Relaxed structures: Ba5Au2O8

In Ba5Au2O8, every Ba atom was replaced by Ca or Pb. Each began in the structure of Ba5Au2O8, and the atoms and the lattice relaxed within its symmetry.

Ba5Au2O8 (I4/mmm), relaxed in SG4 (VASP):
{"group": "I4/mmm", "cell": {"a": 8.579, "c": 6.925}, "sites": [["Au", "4d", 0, 0.5, 0.25], ["Ba", "2a", 0, 0, 0], ["Ba", "8h", 0.223, 0.223, 0.5], ["O", "16n", 0, 0.2632, 0.2352]]}

Ba5Au2O8 (I4/mmm), relaxed in r2SCAN+rVV10 (our DFT code):
{"group": "I4/mmm", "cell": {"a": 8.62, "c": 6.965}, "sites": [["Au", "4d", 0, 0.5, 0.25], ["Ba", "2a", 0, 0, 0], ["Ba", "8h", 0.2226, 0.2226, 0.5], ["O", "16n", 0, 0.264, 0.2345]]}

Ba5Au2O8 (I4/mmm), relaxed in WC (SIESTA):
{"group": "I4/mmm", "cell": {"a": 8.633, "c": 6.945}, "sites": [["Au", "4d", 0, 0.5, 0.25], ["Ba", "2a", 0, 0, 0], ["Ba", "8h", 0.2231, 0.2231, 0.5], ["O", "16n", 0, 0.2618, 0.2348]]}

Ca5Au2O8 (I4/mmm), unstable to distortion according to a learned potential, relaxed in PBEsol (our DFT code):
{"group": "I4/mmm", "cell": {"a": 7.967, "c": 6.099}, "sites": [["Au", "4d", 0, 0.5, 0.25], ["Ca", "2a", 0, 0, 0], ["Ca", "8h", 0.2181, 0.2181, 0.5], ["O", "16n", 0, 0.2486, 0.2427]]}

Ca5Au2O8 (I4/mmm), unstable to distortion according to a learned potential, relaxed in SG4 (VASP):
{"group": "I4/mmm", "cell": {"a": 7.983, "c": 6.115}, "sites": [["Au", "4d", 0, 0.5, 0.25], ["Ca", "2a", 0, 0, 0], ["Ca", "8h", 0.2186, 0.2186, 0.5], ["O", "16n", 0, 0.2488, 0.2425]]}

Ca5Au2O8 (I4/mmm), unstable to distortion according to a learned potential, relaxed in r2SCAN+rVV10 (our DFT code):
{"group": "I4/mmm", "cell": {"a": 7.979, "c": 6.099}, "sites": [["Au", "4d", 0, 0.5, 0.25], ["Ca", "2a", 0, 0, 0], ["Ca", "8h", 0.219, 0.219, 0.5], ["O", "16n", 0, 0.2487, 0.242]]}

Ca5Au2O8 (I4/mmm), unstable to distortion according to a learned potential, relaxed in WC (SIESTA):
{"group": "I4/mmm", "cell": {"a": 8.008, "c": 6.114}, "sites": [["Au", "4d", 0, 0.5, 0.25], ["Ca", "2a", 0, 0, 0], ["Ca", "8h", 0.2183, 0.2183, 0.5], ["O", "16n", 0, 0.247, 0.2426]]}

Pb5Au2O8 (I4/mmm), unstable to distortion according to a learned potential, relaxed in PBEsol (our DFT code):
{"group": "I4/mmm", "cell": {"a": 8.374, "c": 6.663}, "sites": [["Au", "4d", 0, 0.5, 0.25], ["O", "16n", 0, 0.2582, 0.257], ["Pb", "2a", 0, 0, 0], ["Pb", "8h", 0.2205, 0.2205, 0.5]]}

Pb5Au2O8 (I4/mmm), unstable to distortion according to a learned potential, relaxed in SG4 (VASP):
{"group": "I4/mmm", "cell": {"a": 8.372, "c": 6.652}, "sites": [["Au", "4d", 0, 0.5, 0.25], ["O", "16n", 0, 0.2579, 0.2562], ["Pb", "2a", 0, 0, 0], ["Pb", "8h", 0.2212, 0.2212, 0.5]]}

Pb5Au2O8 (I4/mmm), unstable to distortion according to a learned potential, relaxed in r2SCAN+rVV10 (our DFT code):
{"group": "I4/mmm", "cell": {"a": 8.387, "c": 6.653}, "sites": [["Au", "4d", 0, 0.5, 0.25], ["O", "16n", 0, 0.2578, 0.2577], ["Pb", "2a", 0, 0, 0], ["Pb", "8h", 0.2196, 0.2196, 0.5]]}

Pb5Au2O8 (I4/mmm), unstable to distortion according to a learned potential, relaxed in WC (SIESTA):
{"group": "I4/mmm", "cell": {"a": 8.416, "c": 6.658}, "sites": [["Au", "4d", 0, 0.5, 0.25], ["O", "16n", 0, 0.2564, 0.2524], ["Pb", "2a", 0, 0, 0], ["Pb", "8h", 0.2212, 0.2212, 0.5]]}

Pb5Au2O8 (I4/mmm), held on the lattice of Ba5Au2O8, relaxed in r2SCAN (our DFT code):
{"group": "I4/mmm", "cell": {"a": 8.662, "c": 7.01}, "sites": [["Au", "4d", 0, 0.5, 0.25], ["O", "16n", 0, 0.2631, 0.2661], ["Pb", "2a", 0, 0, 0], ["Pb", "8h", 0.2169, 0.2169, 0.5]]}

Pb5Au2O8 (I4/mmm), held on the lattice of Ba5Au2O8, relaxed in PBEsol (our DFT code):
{"group": "I4/mmm", "cell": {"a": 8.578, "c": 6.929}, "sites": [["Au", "4d", 0, 0.5, 0.25], ["O", "16n", 0, 0.2623, 0.2632], ["Pb", "2a", 0, 0, 0], ["Pb", "8h", 0.2186, 0.2186, 0.5]]}

Pb5Au2O8 (I4/mmm), held on the lattice of Ba5Au2O8, relaxed in SG4 (VASP):
{"group": "I4/mmm", "cell": {"a": 8.579, "c": 6.925}, "sites": [["Au", "4d", 0, 0.5, 0.25], ["O", "16n", 0, 0.262, 0.2624], ["Pb", "2a", 0, 0, 0], ["Pb", "8h", 0.2192, 0.2192, 0.5]]}

Pb5Au2O8 (I4/mmm), held on the lattice of Ba5Au2O8, relaxed in r2SCAN+rVV10 (our DFT code):
{"group": "I4/mmm", "cell": {"a": 8.62, "c": 6.966}, "sites": [["Au", "4d", 0, 0.5, 0.25], ["O", "16n", 0, 0.2623, 0.2648], ["Pb", "2a", 0, 0, 0], ["Pb", "8h", 0.2174, 0.2174, 0.5]]}

Pb5Au2O8 (I4/mmm), held on the lattice of Ba5Au2O8, relaxed in WC (SIESTA):
{"group": "I4/mmm", "cell": {"a": 8.633, "c": 6.945}, "sites": [["Au", "4d", 0, 0.5, 0.25], ["O", "16n", 0, 0.2605, 0.259], ["Pb", "2a", 0, 0, 0], ["Pb", "8h", 0.2195, 0.2195, 0.5]]}
